Relaxed structures from a DFT study of Al(C2H5)3 adsorbed on Al-terminated Al3Ti(110) precovered with 6.4 I per nm²

They can include metastable forms and reference structures, such as a clean host or a free molecule. Learned potentials proposed many of the starting structures, and made any amorphous part.

A slab (Al66I9Ti18), relaxed in rev-vdW-DF2 with the first 48 atoms held:
93
Lattice="10.842 0 0 -2.7105 12.9145 0 0 0 25" pbc="T T F"
Al 1.355 2.152 6
Al 4.066 2.152 6
Al 6.776 2.152 6
Al 9.487 2.152 6
Al -1.355 6.457 6
Al 1.355 6.457 6
Al 4.066 6.457 6
Al 6.776 6.457 6
Al -1.355 10.762 6
Al 1.355 10.762 6
Al 4.066 10.762 6
Al 6.776 10.762 6
Al 0 0 7.355
Ti 2.711 0 7.355
Al 5.421 0 7.355
Ti 8.132 0 7.355
Ti 0 4.305 7.355
Al 2.71 4.305 7.355
Ti 5.421 4.305 7.355
Al 8.132 4.305 7.355
Al 0 8.61 7.355
Ti 2.711 8.61 7.355
Al 5.421 8.61 7.355
Ti 8.131 8.61 7.355
Al 1.355 2.152 8.71
Al 4.066 2.152 8.71
Al 6.776 2.152 8.71
Al 9.487 2.152 8.71
Al -1.355 6.457 8.71
Al 1.355 6.457 8.71
Al 4.066 6.457 8.71
Al 6.776 6.457 8.71
Al -1.355 10.762 8.71
Al 1.355 10.762 8.71
Al 4.066 10.762 8.71
Al 6.776 10.762 8.71
Ti 0 0 10.066
Al 2.711 0 10.066
Ti 5.421 0 10.066
Al 8.132 0 10.066
Al 0 4.305 10.066
Ti 2.71 4.305 10.066
Al 5.421 4.305 10.066
Ti 8.132 4.305 10.066
Ti 0 8.61 10.066
Al 2.711 8.61 10.066
Ti 5.421 8.61 10.066
Al 8.131 8.61 10.066
Al 1.343 2.152 11.412
Al 4.066 2.187 11.396
Al 6.785 2.167 11.361
Al 9.475 2.169 11.368
Al -1.339 6.446 11.374
Al 1.355 6.457 11.374
Al 4.05 6.469 11.375
Al 6.776 6.457 11.434
Al -1.355 10.728 11.396
Al 4.078 10.746 11.368
Al 6.768 10.749 11.36
Al 1.368 10.762 11.412
Ti 2.711 0 12.707
Ti 8.132 0.001 12.702
Ti -0.017 4.266 12.838
Ti 5.394 4.296 12.844
Ti 2.728 8.647 12.838
Ti 8.159 8.618 12.844
Al 10.833 0.027 12.932
Al 2.678 4.279 12.912
Al 8.099 4.297 12.926
Al 0.033 8.635 12.913
Al 5.454 8.616 12.925
Al 2.72 12.887 12.932
Al 6.75 2.107 14.021
Al 4.113 6.4 13.998
Al 1.356 6.457 13.994
Al 9.44 6.513 13.997
Al 6.804 10.805 14.019
Al 4.02 2.001 14.057
Al 9.496 2.131 14.067
Al 4.058 10.781 14.064
Al -1.308 10.915 14.057
Al 1.351 2.07 14.203
Al 1.361 10.844 14.202
Al 6.777 6.457 14.262
I 4.467 3.668 16.032
I -0.174 5.16 15.983
I 2.889 7.758 15.983
I -1.755 9.251 16.033
I 8.052 2.085 16.388
I 5.503 10.837 16.385
I 1.11 1.392 16.715
I 1.605 11.526 16.713
I 6.78 6.458 16.878

A slab (Al66I9Ti18), relaxed in rev-vdW-DF2 with the first 48 atoms held:
93
Lattice="10.842 0 0 -2.7105 12.9145 0 0 0 25" pbc="T T F"
Al 1.355 2.152 6
Al 4.066 2.152 6
Al 6.776 2.152 6
Al 9.487 2.152 6
Al -1.355 6.457 6
Al 1.355 6.457 6
Al 4.066 6.457 6
Al 6.776 6.457 6
Al -1.355 10.762 6
Al 1.355 10.762 6
Al 4.066 10.762 6
Al 6.776 10.762 6
Al 0 0 7.355
Ti 2.711 0 7.355
Al 5.421 0 7.355
Ti 8.132 0 7.355
Ti 0 4.305 7.355
Al 2.71 4.305 7.355
Ti 5.421 4.305 7.355
Al 8.132 4.305 7.355
Al 0 8.61 7.355
Ti 2.711 8.61 7.355
Al 5.421 8.61 7.355
Ti 8.131 8.61 7.355
Al 1.355 2.152 8.71
Al 4.066 2.152 8.71
Al 6.776 2.152 8.71
Al 9.487 2.152 8.71
Al -1.355 6.457 8.71
Al 1.355 6.457 8.71
Al 4.066 6.457 8.71
Al 6.776 6.457 8.71
Al -1.355 10.762 8.71
Al 1.355 10.762 8.71
Al 4.066 10.762 8.71
Al 6.776 10.762 8.71
Ti 0 0 10.066
Al 2.711 0 10.066
Ti 5.421 0 10.066
Al 8.132 0 10.066
Al 0 4.305 10.066
Ti 2.71 4.305 10.066
Al 5.421 4.305 10.066
Ti 8.132 4.305 10.066
Ti 0 8.61 10.066
Al 2.711 8.61 10.066
Ti 5.421 8.61 10.066
Al 8.131 8.61 10.066
Al 4.078 2.136 11.368
Al 6.768 2.138 11.36
Al 9.487 2.118 11.396
Al 1.368 2.152 11.412
Al 1.356 6.491 11.396
Al 4.074 6.471 11.36
Al 6.764 6.473 11.368
Al 9.474 6.457 11.412
Al -1.355 10.762 11.374
Al 1.339 10.773 11.374
Al 4.065 10.762 11.434
Al 6.792 10.75 11.375
Ti 0 4.304 12.707
Ti 5.421 4.304 12.702
Ti 2.727 0.038 12.839
Ti 8.158 0.009 12.844
Ti 2.683 8.601 12.845
Ti 8.115 8.571 12.839
Al 0.033 0.026 12.913
Al 5.454 0.007 12.926
Al 2.72 4.278 12.931
Al 8.122 4.333 12.932
Al -0.033 8.584 12.913
Al 5.389 8.603 12.925
Al 6.803 2.197 14.02
Al 4.039 6.414 14.019
Al 1.402 10.706 13.997
Al -1.356 10.762 13.994
Al 6.73 10.819 13.998
Al 4.057 2.173 14.067
Al 9.532 2.304 14.056
Al 1.309 6.305 14.056
Al 6.785 6.438 14.065
Al 1.36 2.234 14.203
Al 9.481 6.376 14.202
Al 4.066 10.762 14.261
I 9.09 0.64 16.035
I 1.76 7.97 16.031
I 7.953 9.462 15.983
I 0.174 12.059 15.984
I 5.503 2.216 16.388
I 5.342 6.38 16.385
I 1.606 2.917 16.713
I 9.241 5.696 16.713
I 4.065 10.764 16.878

A slab (Al66I9Ti18), relaxed in rev-vdW-DF2 with the first 48 atoms held:
93
Lattice="10.842 0 0 -2.7105 12.9145 0 0 0 25" pbc="T T F"
Al 1.355 2.152 6
Al 4.066 2.152 6
Al 6.776 2.152 6
Al 9.487 2.152 6
Al -1.355 6.457 6
Al 1.355 6.457 6
Al 4.066 6.457 6
Al 6.776 6.457 6
Al -1.355 10.762 6
Al 1.355 10.762 6
Al 4.066 10.762 6
Al 6.776 10.762 6
Al 0 0 7.355
Ti 2.711 0 7.355
Al 5.421 0 7.355
Ti 8.132 0 7.355
Ti 0 4.305 7.355
Al 2.71 4.305 7.355
Ti 5.421 4.305 7.355
Al 8.132 4.305 7.355
Al 0 8.61 7.355
Ti 2.711 8.61 7.355
Al 5.421 8.61 7.355
Ti 8.131 8.61 7.355
Al 1.355 2.152 8.71
Al 4.066 2.152 8.71
Al 6.776 2.152 8.71
Al 9.487 2.152 8.71
Al -1.355 6.457 8.71
Al 1.355 6.457 8.71
Al 4.066 6.457 8.71
Al 6.776 6.457 8.71
Al -1.355 10.762 8.71
Al 1.355 10.762 8.71
Al 4.066 10.762 8.71
Al 6.776 10.762 8.71
Ti 0 0 10.066
Al 2.711 0 10.066
Ti 5.421 0 10.066
Al 8.132 0 10.066
Al 0 4.305 10.066
Ti 2.71 4.305 10.066
Al 5.421 4.305 10.066
Ti 8.132 4.305 10.066
Ti 0 8.61 10.066
Al 2.711 8.61 10.066
Ti 5.421 8.61 10.066
Al 8.131 8.61 10.066
Al 4.08 2.143 11.365
Al 6.766 2.146 11.358
Al 9.478 2.12 11.393
Al 1.365 2.156 11.42
Al 9.467 6.445 11.405
Al 1.348 6.48 11.408
Al 4.085 6.473 11.366
Al 6.772 6.464 11.384
Al -1.358 10.758 11.376
Al 1.341 10.78 11.383
Al 4.072 10.764 11.425
Al 6.796 10.754 11.368
Ti -0.001 4.323 12.722
Ti 5.41 4.325 12.729
Ti 2.706 8.608 12.74
Ti 2.725 0.017 12.845
Ti 8.122 8.556 12.834
Al 0.027 0.022 12.922
Al 8.116 4.317 12.904
Al -0.008 8.576 12.94
Al 5.402 8.586 12.902
Al 2.737 12.89 12.932
Ti 5.443 12.906 12.851
Al 2.695 4.306 12.973
Al 4.023 2.142 14.011
Al 6.803 2.168 13.993
Al 9.539 2.299 14.048
Al 1.41 10.645 14.029
Al -1.347 10.76 13.995
Al 6.727 10.788 13.985
Al 4.02 6.444 14.05
Al 1.35 2.232 14.212
Al -1.343 6.395 14.166
Al 1.345 6.433 14.165
Al 6.775 6.414 14.153
Al 4.06 10.689 14.242
I 8.83 0.659 15.986
I 8.009 9.504 15.998
I 0.23 12.097 15.97
I 5.405 2.627 16.273
I 5.191 6.733 16.431
I 8.838 5.359 16.509
I 1.28 7.557 16.523
I 1.451 2.798 16.756
I 3.985 10.639 16.846

A slab (Al66I9Ti18), relaxed in rev-vdW-DF2 with the first 48 atoms held:
93
Lattice="10.842 0 0 -2.7105 12.9145 0 0 0 25" pbc="T T F"
Al 1.355 2.152 6
Al 4.066 2.152 6
Al 6.776 2.152 6
Al 9.487 2.152 6
Al -1.355 6.457 6
Al 1.355 6.457 6
Al 4.066 6.457 6
Al 6.776 6.457 6
Al -1.355 10.762 6
Al 1.355 10.762 6
Al 4.066 10.762 6
Al 6.776 10.762 6
Al 0 0 7.355
Ti 2.711 0 7.355
Al 5.421 0 7.355
Ti 8.132 0 7.355
Ti 0 4.305 7.355
Al 2.71 4.305 7.355
Ti 5.421 4.305 7.355
Al 8.132 4.305 7.355
Al 0 8.61 7.355
Ti 2.711 8.61 7.355
Al 5.421 8.61 7.355
Ti 8.131 8.61 7.355
Al 1.355 2.152 8.71
Al 4.066 2.152 8.71
Al 6.776 2.152 8.71
Al 9.487 2.152 8.71
Al -1.355 6.457 8.71
Al 1.355 6.457 8.71
Al 4.066 6.457 8.71
Al 6.776 6.457 8.71
Al -1.355 10.762 8.71
Al 1.355 10.762 8.71
Al 4.066 10.762 8.71
Al 6.776 10.762 8.71
Ti 0 0 10.066
Al 2.711 0 10.066
Ti 5.421 0 10.066
Al 8.132 0 10.066
Al 0 4.305 10.066
Ti 2.71 4.305 10.066
Al 5.421 4.305 10.066
Ti 8.132 4.305 10.066
Ti 0 8.61 10.066
Al 2.711 8.61 10.066
Ti 5.421 8.61 10.066
Al 8.131 8.61 10.066
Al 4.08 2.143 11.364
Al 6.766 2.146 11.358
Al 9.478 2.12 11.392
Al 1.365 2.156 11.42
Al 9.467 6.445 11.404
Al 1.348 6.48 11.408
Al 4.085 6.473 11.367
Al 6.773 6.464 11.386
Al -1.358 10.758 11.376
Al 1.341 10.78 11.383
Al 4.072 10.764 11.425
Al 6.796 10.753 11.368
Ti -0.001 4.324 12.722
Ti 5.41 4.325 12.73
Ti 2.706 8.607 12.74
Ti 2.725 0.016 12.845
Ti 8.121 8.555 12.835
Al 0.027 0.022 12.922
Al 8.116 4.316 12.904
Al -0.008 8.576 12.94
Al 5.402 8.586 12.902
Al 2.737 12.889 12.931
Ti 5.443 12.906 12.851
Al 2.695 4.306 12.972
Al 4.022 2.141 14.009
Al 6.804 2.165 13.992
Al 9.54 2.298 14.046
Al 1.41 10.645 14.029
Al -1.347 10.759 13.994
Al 6.727 10.787 13.984
Al 4.02 6.443 14.052
Al 1.35 2.232 14.212
Al -1.343 6.395 14.166
Al 1.344 6.433 14.167
Al 6.773 6.413 14.156
Al 4.06 10.69 14.241
I 8.83 0.663 15.99
I 8.008 9.501 15.996
I 0.228 12.096 15.97
I 5.405 2.643 16.266
I 5.184 6.742 16.434
I 8.83 5.361 16.509
I 1.272 7.558 16.523
I 1.452 2.802 16.756
I 3.983 10.644 16.845

A slab (Al67C6H15I9Ti18), relaxed in rev-vdW-DF2 with the first 48 atoms held:
115
Lattice="10.842 0 0 -2.7105 12.9145 0 0 0 27.5" pbc="T T F"
Al 1.355 2.152 6
Al 4.066 2.152 6
Al 6.776 2.152 6
Al 9.487 2.152 6
Al -1.355 6.457 6
Al 1.355 6.457 6
Al 4.066 6.457 6
Al 6.776 6.457 6
Al -1.355 10.762 6
Al 1.355 10.762 6
Al 4.066 10.762 6
Al 6.776 10.762 6
Al 0 0 7.355
Ti 2.711 0 7.355
Al 5.421 0 7.355
Ti 8.132 0 7.355
Ti 0 4.305 7.355
Al 2.71 4.305 7.355
Ti 5.421 4.305 7.355
Al 8.132 4.305 7.355
Al 0 8.61 7.355
Ti 2.711 8.61 7.355
Al 5.421 8.61 7.355
Ti 8.131 8.61 7.355
Al 1.355 2.152 8.71
Al 4.066 2.152 8.71
Al 6.776 2.152 8.71
Al 9.487 2.152 8.71
Al -1.355 6.457 8.71
Al 1.355 6.457 8.71
Al 4.066 6.457 8.71
Al 6.776 6.457 8.71
Al -1.355 10.762 8.71
Al 1.355 10.762 8.71
Al 4.066 10.762 8.71
Al 6.776 10.762 8.71
Ti 0 0 10.066
Al 2.711 0 10.066
Ti 5.421 0 10.066
Al 8.132 0 10.066
Al 0 4.305 10.066
Ti 2.71 4.305 10.066
Al 5.421 4.305 10.066
Ti 8.132 4.305 10.066
Ti 0 8.61 10.066
Al 2.711 8.61 10.066
Ti 5.421 8.61 10.066
Al 8.131 8.61 10.066
Al 1.342 2.151 11.412
Al 4.064 2.185 11.396
Al 6.785 2.167 11.363
Al 9.476 2.169 11.37
Al -1.34 6.446 11.372
Al 1.353 6.455 11.375
Al 4.05 6.469 11.374
Al 6.777 6.456 11.435
Al -1.358 10.729 11.397
Al 4.081 10.745 11.367
Al 1.366 10.76 11.405
Al 6.771 10.751 11.363
Ti 2.713 0.002 12.704
Ti 8.131 0.005 12.704
Ti -0.017 4.264 12.836
Ti 5.395 4.292 12.841
Ti 2.728 8.641 12.84
Ti 8.158 8.616 12.849
Al 10.832 0.025 12.928
Al 2.677 4.277 12.909
Al 8.099 4.292 12.923
Al 0.032 8.63 12.914
Al 5.455 8.612 12.921
Al 2.718 12.885 12.943
Al 6.752 2.105 14.029
Al 4.118 6.386 13.994
Al 1.361 6.456 13.994
Al 9.437 6.506 13.99
Al 4.051 10.774 14.047
Al 6.799 10.8 14.021
Al -1.295 10.931 14.047
Al 4.022 2.008 14.058
Al 9.493 2.129 14.078
Al 1.351 2.071 14.205
Al 1.362 10.82 14.183
Al 6.777 6.444 14.266
I 4.431 3.671 16.047
I -0.151 5.188 15.976
I 2.941 7.772 15.961
I -1.896 9.271 15.976
I 8.043 2.157 16.402
I 5.448 10.934 16.37
I 1.081 1.403 16.715
I 1.498 11.511 16.748
I 6.789 6.444 16.884
H 0.399 7.97 17.678
H -1.41 11.482 18.466
C 0.463 8.067 18.778
H 3.757 9.359 18.845
H 2.266 6.822 19.014
H 0.756 5.893 19.09
H -0.589 8.048 19.121
H 3.716 11.921 19.106
Al 1.261 9.829 19.277
C 1.219 6.859 19.36
C -1.38 11.226 19.538
H -1.871 10.245 19.647
C 3.21 9.857 19.669
C 3.831 11.232 19.96
H 0.514 12.208 19.983
C 0.062 11.204 20.068
H -2.013 11.964 20.06
H 4.91 11.175 20.185
H 1.256 6.894 20.46
H 3.366 9.192 20.541
H 3.347 11.718 20.821
H 0.051 10.99 21.156

A slab (Al67C6H15I9Ti18), relaxed in rev-vdW-DF2 with the first 48 atoms held:
115
Lattice="10.842 0 0 -2.7105 12.9145 0 0 0 27.5" pbc="T T F"
Al 1.355 2.152 6
Al 4.066 2.152 6
Al 6.776 2.152 6
Al 9.487 2.152 6
Al -1.355 6.457 6
Al 1.355 6.457 6
Al 4.066 6.457 6
Al 6.776 6.457 6
Al -1.355 10.762 6
Al 1.355 10.762 6
Al 4.066 10.762 6
Al 6.776 10.762 6
Al 0 0 7.355
Ti 2.711 0 7.355
Al 5.421 0 7.355
Ti 8.132 0 7.355
Ti 0 4.305 7.355
Al 2.71 4.305 7.355
Ti 5.421 4.305 7.355
Al 8.132 4.305 7.355
Al 0 8.61 7.355
Ti 2.711 8.61 7.355
Al 5.421 8.61 7.355
Ti 8.131 8.61 7.355
Al 1.355 2.152 8.71
Al 4.066 2.152 8.71
Al 6.776 2.152 8.71
Al 9.487 2.152 8.71
Al -1.355 6.457 8.71
Al 1.355 6.457 8.71
Al 4.066 6.457 8.71
Al 6.776 6.457 8.71
Al -1.355 10.762 8.71
Al 1.355 10.762 8.71
Al 4.066 10.762 8.71
Al 6.776 10.762 8.71
Ti 0 0 10.066
Al 2.711 0 10.066
Ti 5.421 0 10.066
Al 8.132 0 10.066
Al 0 4.305 10.066
Ti 2.71 4.305 10.066
Al 5.421 4.305 10.066
Ti 8.132 4.305 10.066
Ti 0 8.61 10.066
Al 2.711 8.61 10.066
Ti 5.421 8.61 10.066
Al 8.131 8.61 10.066
Al 1.341 2.149 11.41
Al 4.064 2.184 11.396
Al 6.788 2.168 11.364
Al 9.477 2.167 11.372
Al -1.34 6.445 11.37
Al 1.352 6.454 11.376
Al 4.05 6.469 11.378
Al 6.779 6.454 11.434
Al -1.36 10.73 11.396
Al 4.084 10.747 11.365
Al 1.366 10.758 11.409
Al 6.772 10.753 11.362
Ti 2.716 0.005 12.703
Ti 8.132 0.01 12.712
Ti -0.016 4.259 12.836
Ti 5.397 4.288 12.834
Ti 2.728 8.635 12.841
Ti 8.158 8.609 12.849
Al 10.834 0.018 12.917
Al 2.68 4.276 12.908
Al 8.101 4.286 12.919
Al 0.032 8.631 12.922
Al 5.454 8.602 12.923
Al 2.717 12.882 12.948
Al 6.755 2.099 14.038
Al 4.117 6.377 14.005
Al 1.367 6.457 13.994
Al 9.438 6.497 13.985
Al 4.041 10.759 14.028
Al 6.809 10.785 14.007
Al -1.281 10.938 14.041
Al 4.03 2.016 14.063
Al 9.492 2.122 14.093
Al 1.354 2.069 14.194
Al 1.361 10.824 14.2
Al 6.779 6.426 14.264
I -0.128 5.182 15.963
I 2.963 7.776 15.978
I 8.847 9.311 15.959
I 4.358 3.66 16.085
I 5.427 11.113 16.32
I 8.024 2.283 16.415
I 1.028 1.319 16.677
I 1.509 11.439 16.786
I 6.795 6.428 16.883
H 0.314 7.926 17.586
H 3.791 9.701 18.648
C 0.195 8.002 18.683
H -1.536 11.136 18.684
H -0.89 7.859 18.854
H 0.599 5.866 19.095
H 2.045 6.89 19.097
Al 0.619 9.86 19.283
H 2.767 0.117 19.359
C 0.977 6.868 19.366
C -0.917 11.079 19.6
C 3.608 9.537 19.723
H 3.538 8.448 19.87
C -0.57 12.493 20.089
C 2.339 10.259 20.197
H 2.496 11.353 20.165
H 1.247 0.2 20.264
H 4.514 9.875 20.254
H -1.569 10.577 20.343
H 0.927 6.935 20.464
H -0.004 12.466 21.033
H 2.169 10.036 21.27

A slab (Al67C6H15I9Ti18), relaxed in rev-vdW-DF2 with the first 48 atoms held:
115
Lattice="10.842 0 0 -2.7105 12.9145 0 0 0 27.5" pbc="T T F"
Al 1.355 2.152 6
Al 4.066 2.152 6
Al 6.776 2.152 6
Al 9.487 2.152 6
Al -1.355 6.457 6
Al 1.355 6.457 6
Al 4.066 6.457 6
Al 6.776 6.457 6
Al -1.355 10.762 6
Al 1.355 10.762 6
Al 4.066 10.762 6
Al 6.776 10.762 6
Al 0 0 7.355
Ti 2.711 0 7.355
Al 5.421 0 7.355
Ti 8.132 0 7.355
Ti 0 4.305 7.355
Al 2.71 4.305 7.355
Ti 5.421 4.305 7.355
Al 8.132 4.305 7.355
Al 0 8.61 7.355
Ti 2.711 8.61 7.355
Al 5.421 8.61 7.355
Ti 8.131 8.61 7.355
Al 1.355 2.152 8.71
Al 4.066 2.152 8.71
Al 6.776 2.152 8.71
Al 9.487 2.152 8.71
Al -1.355 6.457 8.71
Al 1.355 6.457 8.71
Al 4.066 6.457 8.71
Al 6.776 6.457 8.71
Al -1.355 10.762 8.71
Al 1.355 10.762 8.71
Al 4.066 10.762 8.71
Al 6.776 10.762 8.71
Ti 0 0 10.066
Al 2.711 0 10.066
Ti 5.421 0 10.066
Al 8.132 0 10.066
Al 0 4.305 10.066
Ti 2.71 4.305 10.066
Al 5.421 4.305 10.066
Ti 8.132 4.305 10.066
Ti 0 8.61 10.066
Al 2.711 8.61 10.066
Ti 5.421 8.61 10.066
Al 8.131 8.61 10.066
Al 1.342 2.151 11.412
Al 4.065 2.185 11.396
Al 6.785 2.167 11.363
Al 9.476 2.169 11.37
Al -1.34 6.446 11.372
Al 1.353 6.455 11.375
Al 4.05 6.469 11.374
Al 6.777 6.456 11.435
Al -1.358 10.729 11.397
Al 4.08 10.745 11.367
Al 1.366 10.76 11.405
Al 6.771 10.751 11.363
Ti 2.714 0.002 12.705
Ti 8.131 0.005 12.704
Ti -0.017 4.264 12.836
Ti 5.395 4.292 12.841
Ti 2.728 8.641 12.841
Ti 8.158 8.616 12.85
Al 10.832 0.025 12.928
Al 2.677 4.277 12.91
Al 8.099 4.292 12.924
Al 0.033 8.63 12.913
Al 5.455 8.612 12.921
Al 2.718 12.885 12.943
Al 6.751 2.106 14.029
Al 4.118 6.386 13.994
Al 1.36 6.455 13.994
Al 9.437 6.506 13.99
Al 4.052 10.775 14.049
Al 6.799 10.801 14.021
Al -1.296 10.931 14.048
Al 4.022 2.008 14.058
Al 9.493 2.129 14.078
Al 1.351 2.071 14.205
Al 1.362 10.821 14.184
Al 6.777 6.444 14.266
I 4.431 3.667 16.049
I -0.152 5.187 15.978
I 2.941 7.771 15.96
I -1.888 9.265 15.976
I 8.042 2.151 16.402
I 5.452 10.927 16.372
I 1.081 1.398 16.714
I 1.504 11.512 16.748
I 6.789 6.441 16.884
H 0.409 7.974 17.692
H -1.408 11.475 18.46
C 0.482 8.069 18.791
H 3.767 9.376 18.861
H 2.298 6.841 19.012
H 0.799 5.897 19.093
H -0.567 8.041 19.142
H 3.719 11.939 19.106
Al 1.268 9.837 19.286
C 1.253 6.867 19.364
C -1.38 11.223 19.533
H -1.866 10.239 19.644
C 3.216 9.878 19.681
C 3.832 11.256 19.965
H -2.019 11.959 20.05
H 0.508 12.215 19.98
C 0.06 11.209 20.068
H 4.91 11.204 20.196
H 1.296 6.897 20.464
H 3.373 9.218 20.557
H 3.342 11.747 20.821
H 0.046 11 21.157
